Relaxed structures from a DFT study of H at the coincidence interface of Rh(111) with N-terminated wurtzite AlN(000-1)

They can include metastable forms and reference structures, such as a clean host or a free molecule. Learned potentials proposed many of the starting structures, and made any amorphous part.

A periodic cell (Al36HN36Rh84), relaxed in r2SCAN with the first 30 atoms held:
157
Lattice="8.0621 4.6547 0 -8.0621 4.6547 0 0 0 25.6194" pbc="T T T"
N -0.891 1.541 21.264
N -3.59 3.099 21.264
N 1.785 3.099 21.264
N -6.266 4.657 21.264
N -0.891 4.657 21.264
N 4.484 4.657 21.264
N -3.579 6.196 21.264
N 1.796 6.196 21.264
N -0.902 7.754 21.264
Al -2.676 1.566 21.894
Al 2.699 1.566 21.894
Al -0.02 3.099 21.894
Al 5.354 3.098 21.894
Al -2.676 4.632 21.894
Al 2.699 4.632 21.894
Al 0.011 6.221 21.894
Al 2.667 7.753 21.894
Al 0.012 9.287 21.894
Rh -1.791 3.099 24.238
Rh 3.584 3.099 24.238
Rh 0.897 7.754 24.238
Rh -0.451 0.773 24.287
Rh -4.474 3.101 24.287
Rh 0.9 3.101 24.287
Rh -5.821 5.422 24.287
Rh -3.138 5.429 24.287
Rh -0.447 5.422 24.287
Rh 2.237 5.428 24.287
Rh 4.928 5.422 24.287
Rh -1.787 7.756 24.287
Rh -3.129 2.299 0.837
Rh -0.448 2.334 0.837
Rh 2.246 2.299 0.838
Rh -7.192 4.64 0.837
Rh -1.818 4.639 0.836
Rh 0.889 4.642 0.848
Rh 3.557 4.64 0.836
Rh 6.264 4.642 0.849
Rh -3.134 6.989 0.837
Rh -0.442 6.954 0.837
Rh 2.24 6.988 0.838
Rh -4.485 4.642 0.85
Rh -1.798 1.535 3.02
Rh 0.884 1.534 3.013
Rh -5.837 3.865 3.02
Rh -3.15 3.856 3.02
Rh -0.462 3.866 3.02
Rh 2.226 3.851 3.018
Rh 4.913 3.866 3.02
Rh -4.484 6.188 3.019
Rh -1.802 6.189 3.013
Rh 0.89 6.188 3.02
Rh 3.571 6.188 3.015
Rh -0.461 8.511 3.021
Rh -0.466 0.754 5.212
Rh -4.497 3.075 5.213
Rh -1.812 3.081 5.206
Rh 0.876 3.079 5.213
Rh 3.567 3.079 5.211
Rh -5.84 5.407 5.206
Rh -3.148 5.407 5.212
Rh -0.467 5.407 5.212
Rh 2.223 5.402 5.205
Rh 4.908 5.408 5.212
Rh -1.806 7.734 5.208
Rh 0.879 7.731 5.211
Rh -3.16 2.303 7.401
Rh -0.473 2.296 7.398
Rh 2.214 2.303 7.391
Rh -7.186 4.625 7.384
Rh -4.497 4.624 7.405
Rh -1.807 4.625 7.402
Rh 0.873 4.627 7.412
Rh 3.566 4.628 7.395
Rh 6.25 4.626 7.413
Rh -3.154 6.948 7.394
Rh 2.216 6.945 7.402
Rh -0.476 6.955 7.401
Rh -5.86 3.839 9.54
Rh -1.79 1.512 9.588
Rh 0.854 1.528 9.572
Rh -3.176 3.822 9.598
Rh 2.192 3.824 9.583
Rh -0.487 3.873 9.6
Rh 4.902 3.875 9.573
Rh -4.465 6.171 9.565
Rh -1.817 6.169 9.617
Rh 0.895 6.156 9.589
Rh 3.561 6.166 9.611
Rh -0.495 8.472 9.591
Rh 3.549 3.082 11.643
Rh -5.859 5.382 11.601
Rh -1.82 3.051 11.695
Rh 0.866 7.708 11.682
Rh -0.424 0.644 11.797
Rh -4.622 3.065 11.798
Rh 0.765 3.06 11.816
Rh -3.106 5.295 11.815
Rh 2.264 5.291 11.804
Rh -0.421 5.491 11.804
Rh 4.958 5.49 11.792
Rh -1.944 7.713 11.805
H 2.881 1.767 13.063
N 0.013 0.037 13.829
N -5.343 3.128 13.836
N 2.685 4.686 13.844
N -0.002 6.2 13.827
N 5.374 6.201 13.819
N 0.044 3.109 13.853
N -2.693 4.691 13.851
N -2.653 7.764 13.851
N 2.721 1.59 14.091
Al -0.889 1.568 14.374
Al -3.566 3.116 14.373
Al -6.271 4.646 14.409
Al -0.888 4.656 14.374
Al 4.486 4.658 14.373
Al 1.799 6.233 14.368
Al -0.871 7.776 14.368
Al 1.782 3.179 14.47
Al -3.498 6.228 14.484
N -0.89 1.567 16.287
N -3.565 3.113 16.288
N 1.799 3.131 16.348
N -6.262 4.663 16.305
N -0.888 4.658 16.287
N 4.485 4.657 16.288
N 1.799 6.227 16.283
N -0.873 7.772 16.284
N -3.552 6.221 16.357
Al 0.008 0.014 16.879
Al -2.68 1.558 16.871
Al 2.701 1.566 16.893
Al -5.36 3.113 16.877
Al 0 3.114 16.892
Al 5.401 3.125 16.895
Al -2.669 4.654 16.896
Al 2.7 4.682 16.892
Al 0.009 6.215 16.87
N 0.007 0.005 18.777
N -2.681 1.555 18.773
N 2.695 1.557 18.787
N -5.368 3.108 18.776
N 0.001 3.107 18.786
N 5.386 3.114 18.787
N -2.677 4.653 18.788
N 2.697 4.665 18.786
N 0.007 6.21 18.773
Al -0.891 1.552 19.365
Al -3.579 3.103 19.366
Al 1.795 3.109 19.363
Al -6.263 4.66 19.364
Al -0.887 4.661 19.368
Al 4.488 4.663 19.368
Al -3.573 6.208 19.362
Al 1.798 6.211 19.365
Al -0.888 7.762 19.366

A periodic cell (Al36HN36Rh84), relaxed in r2SCAN with the first 30 atoms held:
157
Lattice="8.0621 4.6547 0 -8.0621 4.6547 0 0 0 25.6194" pbc="T T T"
N -0.891 1.541 21.264
N -3.59 3.099 21.264
N 1.785 3.099 21.264
N -6.266 4.657 21.264
N -0.891 4.657 21.264
N 4.484 4.657 21.264
N -3.579 6.196 21.264
N 1.796 6.196 21.264
N -0.902 7.754 21.264
Al -2.676 1.566 21.894
Al 2.699 1.566 21.894
Al -0.02 3.099 21.894
Al 5.354 3.098 21.894
Al -2.676 4.632 21.894
Al 2.699 4.632 21.894
Al 0.011 6.221 21.894
Al 2.667 7.753 21.894
Al 0.012 9.287 21.894
Rh -1.791 3.099 24.238
Rh 3.584 3.099 24.238
Rh 0.897 7.754 24.238
Rh -0.451 0.773 24.287
Rh -4.474 3.101 24.287
Rh 0.9 3.101 24.287
Rh -5.821 5.422 24.287
Rh -3.138 5.429 24.287
Rh -0.447 5.422 24.287
Rh 2.237 5.428 24.287
Rh 4.928 5.422 24.287
Rh -1.787 7.756 24.287
Rh -3.124 2.306 0.843
Rh -0.442 2.341 0.843
Rh 2.251 2.306 0.843
Rh -7.188 4.647 0.843
Rh -1.813 4.647 0.842
Rh 3.562 4.647 0.843
Rh -3.129 6.996 0.843
Rh -0.437 6.961 0.843
Rh 2.245 6.996 0.843
Rh -4.48 4.649 0.856
Rh 0.894 4.649 0.856
Rh 6.269 4.649 0.854
Rh -1.787 1.547 3.031
Rh 0.894 1.547 3.025
Rh -5.827 3.879 3.03
Rh -3.138 3.868 3.03
Rh -0.452 3.879 3.03
Rh 2.237 3.869 3.03
Rh 4.923 3.879 3.031
Rh -4.474 6.202 3.03
Rh -1.793 6.202 3.025
Rh 0.9 6.202 3.03
Rh 3.582 6.202 3.025
Rh -0.451 8.524 3.031
Rh -0.448 0.771 5.226
Rh -4.482 3.097 5.228
Rh -1.794 3.099 5.225
Rh 0.892 3.097 5.227
Rh 3.58 3.097 5.225
Rh -5.826 5.426 5.227
Rh -3.137 5.425 5.227
Rh -0.451 5.426 5.226
Rh 2.239 5.425 5.226
Rh 4.923 5.427 5.225
Rh -1.795 7.75 5.226
Rh 0.894 7.752 5.225
Rh -3.143 2.327 7.419
Rh -0.449 2.316 7.415
Rh 2.234 2.328 7.414
Rh -4.482 4.65 7.434
Rh -1.789 4.648 7.413
Rh 0.893 4.65 7.43
Rh 6.268 4.65 7.424
Rh -7.163 4.651 7.418
Rh 3.585 4.653 7.415
Rh -3.139 6.971 7.418
Rh -0.457 6.979 7.415
Rh 2.233 6.973 7.413
Rh -1.766 1.566 9.593
Rh 0.902 1.552 9.626
Rh -5.836 3.902 9.614
Rh -3.158 3.851 9.614
Rh -0.459 3.902 9.609
Rh 2.216 3.852 9.61
Rh 4.891 3.888 9.591
Rh -4.453 6.195 9.614
Rh -1.796 6.19 9.626
Rh 0.921 6.194 9.61
Rh 3.57 6.207 9.626
Rh -0.448 8.493 9.593
H 6.262 4.65 10.895
Rh -1.792 3.113 11.714
Rh 3.561 3.095 11.714
Rh 0.9 7.739 11.714
Rh -0.354 0.681 11.849
Rh -4.603 3.101 11.817
Rh 0.775 3.098 11.815
Rh -3.084 5.321 11.815
Rh 2.291 5.325 11.813
Rh -5.765 5.526 11.816
Rh -0.394 5.523 11.815
Rh -1.923 7.711 11.849
Rh 4.95 5.556 11.85
N -5.354 3.095 13.839
N 0.018 3.096 13.838
N -2.698 4.666 13.837
N 2.677 4.664 13.835
N -5.388 6.181 13.839
N -0.011 6.183 13.837
N -0.008 0.014 13.858
N 5.358 6.183 13.86
N -2.667 7.746 13.86
Al -0.903 1.553 14.386
Al -3.579 3.099 14.383
Al 1.795 3.096 14.377
Al -6.272 4.641 14.383
Al -0.9 4.643 14.377
Al 4.474 4.638 14.386
Al -3.59 6.202 14.383
Al 1.788 6.204 14.377
Al -0.887 7.752 14.386
N -0.9 1.553 16.292
N -3.577 3.099 16.29
N 1.798 3.097 16.286
N -6.273 4.642 16.29
N -0.9 4.643 16.286
N 4.474 4.641 16.292
N -3.588 6.204 16.29
N 1.788 6.206 16.286
N -0.887 7.751 16.292
Al 0.002 3.098 16.872
Al -2.689 4.651 16.873
Al 2.685 4.65 16.873
Al -5.377 6.198 16.873
Al -0.001 6.197 16.872
Al 5.372 6.198 16.872
Al -2.685 7.75 16.872
Al 2.689 7.751 16.873
Al -0.001 9.306 16.873
N 0 3.099 18.774
N -2.687 4.649 18.774
N 2.687 4.649 18.774
N -5.375 6.201 18.774
N 0.001 6.201 18.774
N 5.375 6.201 18.774
N -2.687 7.752 18.774
N 2.687 7.752 18.774
N 0 9.305 18.774
Al -0.895 1.545 19.36
Al -3.585 3.098 19.36
Al 1.79 3.098 19.36
Al -6.269 4.651 19.36
Al -0.894 4.651 19.361
Al 4.48 4.651 19.36
Al -3.582 6.199 19.36
Al 1.793 6.199 19.361
Al -0.897 7.753 19.36

A periodic cell (Al36HN36Rh84), relaxed in r2SCAN with the first 30 atoms held:
157
Lattice="8.0621 4.6547 0 -8.0621 4.6547 0 0 0 25.6194" pbc="T T T"
N -0.891 1.541 21.264
N -3.59 3.099 21.264
N 1.785 3.099 21.264
N -6.266 4.657 21.264
N -0.891 4.657 21.264
N 4.484 4.657 21.264
N -3.579 6.196 21.264
N 1.796 6.196 21.264
N -0.902 7.754 21.264
Al -2.676 1.566 21.894
Al 2.699 1.566 21.894
Al -0.02 3.099 21.894
Al 5.354 3.098 21.894
Al -2.676 4.632 21.894
Al 2.699 4.632 21.894
Al 0.011 6.221 21.894
Al 2.667 7.753 21.894
Al 0.012 9.287 21.894
Rh -1.791 3.099 24.238
Rh 3.584 3.099 24.238
Rh 0.897 7.754 24.238
Rh -0.451 0.773 24.287
Rh -4.474 3.101 24.287
Rh 0.9 3.101 24.287
Rh -5.821 5.422 24.287
Rh -3.138 5.429 24.287
Rh -0.447 5.422 24.287
Rh 2.237 5.428 24.287
Rh 4.928 5.422 24.287
Rh -1.787 7.756 24.287
Rh -3.123 2.307 0.842
Rh -0.441 2.341 0.843
Rh 2.252 2.307 0.843
Rh -7.187 4.647 0.843
Rh -1.812 4.647 0.843
Rh 3.563 4.647 0.843
Rh -3.128 6.996 0.843
Rh -0.435 6.961 0.843
Rh 2.246 6.996 0.843
Rh -4.48 4.649 0.856
Rh 0.896 4.65 0.855
Rh 6.27 4.649 0.856
Rh -1.786 1.548 3.031
Rh 0.896 1.548 3.025
Rh -5.825 3.879 3.032
Rh -3.136 3.869 3.031
Rh -0.45 3.879 3.031
Rh 2.238 3.87 3.031
Rh 4.924 3.879 3.031
Rh -4.473 6.202 3.03
Rh -1.791 6.202 3.025
Rh 0.903 6.203 3.03
Rh 3.584 6.202 3.025
Rh -0.45 8.524 3.031
Rh -0.445 0.77 5.226
Rh -4.481 3.098 5.226
Rh -1.791 3.099 5.224
Rh 0.895 3.097 5.227
Rh 3.582 3.098 5.225
Rh -5.823 5.427 5.228
Rh -3.134 5.426 5.227
Rh -0.45 5.427 5.226
Rh 2.24 5.425 5.227
Rh 4.926 5.425 5.225
Rh -1.792 7.752 5.228
Rh 0.895 7.752 5.226
Rh -3.138 2.326 7.408
Rh -0.448 2.318 7.416
Rh 2.236 2.327 7.416
Rh -1.784 4.65 7.418
Rh 3.591 4.649 7.415
Rh 6.27 4.65 7.433
Rh -7.162 4.652 7.415
Rh -4.481 4.65 7.435
Rh 0.897 4.651 7.431
Rh -3.137 6.969 7.414
Rh -0.454 6.982 7.416
Rh 2.237 6.973 7.418
Rh -1.744 1.533 9.6
Rh 0.899 1.549 9.631
Rh -5.847 3.907 9.611
Rh -3.146 3.877 9.589
Rh -0.448 3.903 9.608
Rh 2.224 3.85 9.611
Rh 4.919 3.891 9.607
Rh -4.452 6.199 9.613
Rh -1.791 6.2 9.632
Rh 0.921 6.199 9.611
Rh 3.565 6.184 9.606
Rh -0.468 8.504 9.61
H -3.278 2.44 10.867
Rh -1.755 3.11 11.747
Rh 3.584 3.103 11.711
Rh 0.878 7.744 11.71
Rh -0.38 0.667 11.817
Rh 0.794 3.097 11.81
Rh -3.08 5.337 11.823
Rh 2.286 5.32 11.82
Rh -5.762 5.532 11.82
Rh -0.393 5.521 11.813
Rh 4.997 5.487 11.844
Rh -1.907 7.748 11.818
Rh -4.639 3.116 11.856
N -0.011 0.014 13.839
N 0.012 3.097 13.83
N -2.701 4.668 13.841
N 2.673 4.668 13.84
N -5.391 6.184 13.842
N -0.015 6.185 13.835
N -2.67 7.752 13.841
N -5.36 3.099 13.864
N 5.359 6.179 13.855
Al -0.903 1.55 14.38
Al -3.578 3.098 14.386
Al 1.792 3.099 14.376
Al -6.278 4.646 14.386
Al -0.902 4.646 14.378
Al 4.47 4.641 14.387
Al -3.592 6.207 14.379
Al 1.782 6.206 14.382
Al -0.892 7.755 14.379
N -0.901 1.553 16.288
N -3.577 3.099 16.293
N 1.794 3.099 16.285
N -6.277 4.645 16.292
N -0.901 4.644 16.286
N 4.471 4.642 16.292
N -3.59 6.207 16.287
N 1.785 6.206 16.29
N -0.891 7.753 16.287
Al 0 3.099 16.872
Al -2.69 4.653 16.872
Al 2.682 4.651 16.873
Al 8.058 4.652 16.874
Al -5.379 6.2 16.872
Al -0.004 6.2 16.872
Al 5.372 6.198 16.872
Al -2.687 7.752 16.873
Al 2.688 7.753 16.872
N -0.001 3.099 18.773
N 2.686 4.65 18.774
N -2.688 4.651 18.774
N -5.376 6.203 18.773
N -0.001 6.202 18.773
N 5.374 6.201 18.774
N -2.688 7.753 18.774
N 2.686 7.753 18.773
N -0.001 9.305 18.774
Al -0.896 1.545 19.36
Al -3.586 3.099 19.359
Al 1.789 3.099 19.361
Al -6.27 4.652 19.36
Al -0.896 4.652 19.36
Al 4.479 4.652 19.36
Al -3.583 6.2 19.36
Al 1.792 6.2 19.36
Al -0.899 7.753 19.361

A periodic cell (Al36HN36Rh84), relaxed in r2SCAN with the first 30 atoms held:
157
Lattice="8.0621 4.6547 0 -8.0621 4.6547 0 0 0 25.6194" pbc="T T T"
N -0.891 1.541 21.264
N -3.59 3.099 21.264
N 1.785 3.099 21.264
N -6.266 4.657 21.264
N -0.891 4.657 21.264
N 4.484 4.657 21.264
N -3.579 6.196 21.264
N 1.796 6.196 21.264
N -0.902 7.754 21.264
Al -2.676 1.566 21.894
Al 2.699 1.566 21.894
Al -0.02 3.099 21.894
Al 5.354 3.098 21.894
Al -2.676 4.632 21.894
Al 2.699 4.632 21.894
Al 0.011 6.221 21.894
Al 2.667 7.753 21.894
Al 0.012 9.287 21.894
Rh -1.791 3.099 24.238
Rh 3.584 3.099 24.238
Rh 0.897 7.754 24.238
Rh -0.451 0.773 24.287
Rh -4.474 3.101 24.287
Rh 0.9 3.101 24.287
Rh -5.821 5.422 24.287
Rh -3.138 5.429 24.287
Rh -0.447 5.422 24.287
Rh 2.237 5.428 24.287
Rh 4.928 5.422 24.287
Rh -1.787 7.756 24.287
Rh -3.124 2.306 0.843
Rh -0.442 2.341 0.843
Rh 2.251 2.307 0.843
Rh -7.187 4.647 0.843
Rh -1.813 4.647 0.842
Rh 3.562 4.646 0.843
Rh -3.129 6.996 0.843
Rh -0.436 6.961 0.843
Rh 2.246 6.996 0.843
Rh -4.48 4.649 0.855
Rh 0.894 4.65 0.855
Rh 6.27 4.649 0.855
Rh -1.786 1.547 3.031
Rh 0.894 1.547 3.026
Rh -5.827 3.878 3.031
Rh -3.138 3.868 3.03
Rh -0.451 3.878 3.03
Rh 2.237 3.869 3.031
Rh 4.923 3.88 3.031
Rh -4.475 6.202 3.03
Rh -1.791 6.203 3.023
Rh 0.901 6.202 3.031
Rh 3.582 6.201 3.025
Rh -0.451 8.524 3.031
Rh -0.448 0.771 5.228
Rh -4.481 3.095 5.228
Rh -1.793 3.095 5.224
Rh 0.893 3.097 5.228
Rh 3.579 3.099 5.224
Rh -5.827 5.427 5.227
Rh -3.135 5.426 5.214
Rh -0.448 5.428 5.225
Rh 2.239 5.425 5.228
Rh 4.924 5.425 5.228
Rh -1.791 7.752 5.227
Rh 0.895 7.753 5.226
Rh -3.142 2.314 7.417
Rh -0.451 2.313 7.422
Rh 2.224 2.333 7.418
Rh -4.507 4.635 7.417
Rh -1.76 4.634 7.399
Rh -7.165 4.652 7.423
Rh 0.897 4.652 7.438
Rh 3.585 4.652 7.423
Rh 6.271 4.651 7.438
Rh -3.14 7.002 7.4
Rh -0.445 6.988 7.417
Rh 2.236 6.968 7.422
H -3.103 5.404 8.519
Rh -1.762 1.541 9.617
Rh 0.892 1.544 9.636
Rh -3.158 3.821 9.642
Rh -5.848 3.895 9.622
Rh -0.452 3.894 9.623
Rh 2.219 3.853 9.617
Rh 4.912 3.912 9.624
Rh -4.478 6.211 9.638
Rh 0.923 6.196 9.618
Rh 3.576 6.199 9.636
Rh -0.469 8.509 9.617
Rh -1.77 6.215 9.66
Rh -1.79 3.094 11.723
Rh 3.576 3.102 11.724
Rh 0.889 7.752 11.72
Rh -0.393 0.669 11.821
Rh -4.603 3.096 11.823
Rh 0.777 3.096 11.82
Rh -3.077 5.319 11.836
Rh 2.293 5.326 11.82
Rh -5.768 5.525 11.824
Rh -0.39 5.525 11.824
Rh 4.982 5.526 11.82
Rh -1.915 7.752 11.824
N -0.011 0.012 13.84
N -5.357 3.095 13.843
N 0.017 3.096 13.839
N -2.7 4.668 13.847
N 2.677 4.666 13.838
N -5.39 6.183 13.843
N -0.013 6.183 13.842
N 5.36 6.184 13.841
N -2.668 7.752 13.844
Al -0.903 1.55 14.38
Al -3.579 3.098 14.382
Al 1.795 3.098 14.38
Al -6.275 4.641 14.382
Al -0.901 4.643 14.382
Al 4.475 4.643 14.381
Al -3.591 6.207 14.383
Al 1.786 6.205 14.38
Al -0.891 7.753 14.381
N -0.901 1.552 16.287
N -3.577 3.098 16.289
N 1.797 3.098 16.287
N -6.275 4.643 16.289
N -0.901 4.643 16.289
N 4.474 4.643 16.288
N -3.589 6.208 16.29
N 1.787 6.206 16.288
N -0.89 7.753 16.288
Al 0.001 3.098 16.872
Al -2.69 4.652 16.872
Al 2.685 4.651 16.872
Al -5.378 6.199 16.872
Al -0.002 6.199 16.872
Al 5.372 6.199 16.872
Al -2.686 7.753 16.872
Al 2.689 7.752 16.872
Al -0.003 9.306 16.872
N 0 3.098 18.773
N -2.688 4.65 18.773
N 2.687 4.65 18.773
N -5.375 6.202 18.773
N 0 6.202 18.773
N 5.375 6.202 18.773
N -2.688 7.753 18.773
N 2.687 7.753 18.773
N 0 9.305 18.773
Al -0.895 1.545 19.36
Al -3.585 3.098 19.36
Al 1.789 3.098 19.36
Al -6.27 4.651 19.36
Al -0.895 4.652 19.36
Al 4.48 4.652 19.36
Al -3.583 6.2 19.36
Al 1.792 6.2 19.36
Al -0.898 7.753 19.36

A periodic cell (Al36HN36Rh84), relaxed in r2SCAN with the first 30 atoms held:
157
Lattice="8.0621 4.6547 0 -8.0621 4.6547 0 0 0 25.6194" pbc="T T T"
N -0.891 1.541 21.264
N -3.59 3.099 21.264
N 1.785 3.099 21.264
N -6.266 4.657 21.264
N -0.891 4.657 21.264
N 4.484 4.657 21.264
N -3.579 6.196 21.264
N 1.796 6.196 21.264
N -0.902 7.754 21.264
Al -2.676 1.566 21.894
Al 2.699 1.566 21.894
Al -0.02 3.099 21.894
Al 5.354 3.098 21.894
Al -2.676 4.632 21.894
Al 2.699 4.632 21.894
Al 0.011 6.221 21.894
Al 2.667 7.753 21.894
Al 0.012 9.287 21.894
Rh -1.791 3.099 24.238
Rh 3.584 3.099 24.238
Rh 0.897 7.754 24.238
Rh -0.451 0.773 24.287
Rh -4.474 3.101 24.287
Rh 0.9 3.101 24.287
Rh -5.821 5.422 24.287
Rh -3.138 5.429 24.287
Rh -0.447 5.422 24.287
Rh 2.237 5.428 24.287
Rh 4.928 5.422 24.287
Rh -1.787 7.756 24.287
Rh -3.124 2.306 0.843
Rh -0.442 2.341 0.843
Rh 2.251 2.306 0.842
Rh -7.188 4.647 0.843
Rh -1.813 4.647 0.842
Rh 3.562 4.647 0.843
Rh -3.13 6.996 0.844
Rh -0.437 6.961 0.843
Rh 2.245 6.996 0.843
Rh -4.48 4.649 0.855
Rh 0.894 4.649 0.855
Rh 6.269 4.649 0.854
Rh -1.787 1.547 3.031
Rh 0.894 1.547 3.025
Rh -5.828 3.88 3.03
Rh -3.139 3.868 3.03
Rh -0.453 3.879 3.03
Rh 2.237 3.869 3.03
Rh 4.922 3.879 3.032
Rh -4.474 6.202 3.03
Rh -1.794 6.202 3.025
Rh 0.9 6.202 3.03
Rh 3.582 6.202 3.025
Rh -0.451 8.524 3.032
Rh -0.449 0.771 5.226
Rh -4.481 3.098 5.228
Rh -1.795 3.098 5.225
Rh 0.892 3.097 5.225
Rh 3.581 3.098 5.225
Rh -5.827 5.425 5.227
Rh -3.137 5.427 5.228
Rh -0.452 5.427 5.224
Rh 2.239 5.426 5.225
Rh 4.923 5.427 5.226
Rh -1.795 7.752 5.227
Rh 0.893 7.753 5.225
Rh -3.141 2.325 7.422
Rh -0.451 2.316 7.416
Rh 2.236 2.329 7.409
Rh -1.79 4.646 7.409
Rh -7.166 4.651 7.421
Rh -4.482 4.65 7.434
Rh 0.893 4.65 7.427
Rh 3.586 4.653 7.417
Rh 6.268 4.65 7.432
Rh -3.139 6.974 7.421
Rh -0.458 6.981 7.417
Rh 2.231 6.974 7.408
Rh -1.765 1.545 9.609
Rh 0.899 1.552 9.618
Rh -3.157 3.849 9.611
Rh -5.84 3.902 9.611
Rh -0.461 3.902 9.602
Rh 2.217 3.851 9.602
Rh 4.909 3.901 9.608
Rh -4.452 6.198 9.611
Rh -1.795 6.192 9.617
Rh 0.921 6.196 9.603
Rh 3.571 6.205 9.618
Rh -0.468 8.503 9.608
Rh -1.781 3.114 11.707
Rh 3.555 3.103 11.707
Rh 0.895 7.729 11.707
Rh -0.31 0.688 11.824
Rh -4.615 3.109 11.815
Rh 0.779 3.101 11.809
Rh -3.085 5.308 11.814
Rh 2.287 5.327 11.809
Rh -5.754 5.533 11.815
Rh -0.395 5.519 11.809
Rh 4.921 5.592 11.825
Rh -1.938 7.668 11.825
H 6.261 4.648 12.314
N -5.356 3.097 13.84
N 0.016 3.098 13.833
N -2.699 4.665 13.838
N 2.676 4.662 13.831
N -5.386 6.182 13.839
N -0.009 6.184 13.833
N 0.001 0.02 13.862
N 5.348 6.188 13.864
N -2.666 7.735 13.864
Al -0.905 1.556 14.383
Al -3.582 3.102 14.387
Al 1.794 3.096 14.376
Al -6.269 4.643 14.387
Al -0.9 4.645 14.375
Al 4.471 4.636 14.384
Al -3.591 6.199 14.386
Al 1.789 6.204 14.375
Al -0.884 7.752 14.383
N -0.902 1.554 16.29
N -3.579 3.1 16.293
N 1.797 3.097 16.285
N -6.272 4.643 16.293
N -0.9 4.644 16.285
N 4.474 4.64 16.29
N -3.589 6.203 16.293
N 1.789 6.206 16.284
N -0.886 7.753 16.29
Al 0.001 3.099 16.871
Al 2.685 4.65 16.872
Al -2.688 4.651 16.875
Al 8.061 4.653 16.871
Al -5.377 6.199 16.875
Al 0 6.198 16.872
Al 5.371 6.198 16.871
Al -2.684 7.75 16.871
Al 2.689 7.751 16.875
N 0 3.099 18.773
N -2.686 4.649 18.776
N 2.687 4.649 18.773
N -5.375 6.202 18.775
N 0.001 6.201 18.773
N 5.374 6.201 18.773
N -2.687 7.752 18.773
N 2.687 7.752 18.775
N 0 9.305 18.773
Al -0.895 1.545 19.359
Al -3.585 3.098 19.36
Al 1.789 3.098 19.361
Al -6.27 4.651 19.36
Al -0.894 4.652 19.361
Al 4.48 4.651 19.359
Al -3.582 6.2 19.36
Al 1.793 6.199 19.361
Al -0.897 7.753 19.359
